Relaxed crystal structures

Nd2Mg (Cmcm), relaxed in r2SCAN:
{"group": "Cmcm", "cell": {"a": 3.875, "b": 17.58, "c": 5.607}, "sites": [["Nd", "4c", 0, 0.0867, 0.25], ["Nd", "4c", 0, 0.7726, 0.25], ["Mg", "4c", 0, 0.431, 0.25]]}

Mg4MnB10 (P6/mmm), relaxed in r2SCAN:
{"group": "P6/mmm", "cell": {"a": 3.05, "c": 17.184}, "sites": [["Mg", "2e", 0, 0, 0.1941], ["Mg", "2e", 0, 0, 0.3978], ["Mn", "1a", 0, 0, 0], ["B", "2d", "1/3", "2/3", 0.5], ["B", "4h", "1/3", "2/3", 0.0896], ["B", "4h", "1/3", "2/3", 0.2951]]}

Mg5FeRh6 (Immm), relaxed in r2SCAN:
{"group": "Immm", "cell": {"a": 4.335, "b": 6.143, "c": 13.022}, "sites": [["Mg", "2a", 0, 0, 0], ["Mg", "4i", 0, 0, 0.3302], ["Mg", "4j", 0.5, 0, 0.1659], ["Fe", "2d", 0.5, 0, 0.5], ["Rh", "4h", 0, 0.238, 0.5], ["Rh", "8l", 0, 0.2561, 0.1623]]}

Mg5FeRh6 (P4/mmm), relaxed in r2SCAN:
{"group": "P4/mmm", "cell": {"a": 3.065, "c": 18.527}, "sites": [["Fe", "1a", 0, 0, 0], ["Mg", "2g", 0, 0, 0.164], ["Mg", "2g", 0, 0, 0.3316], ["Mg", "1b", 0, 0, 0.5], ["Rh", "2h", 0.5, 0.5, 0.0766], ["Rh", "2h", 0.5, 0.5, 0.2471], ["Rh", "2h", 0.5, 0.5, 0.4158]]}
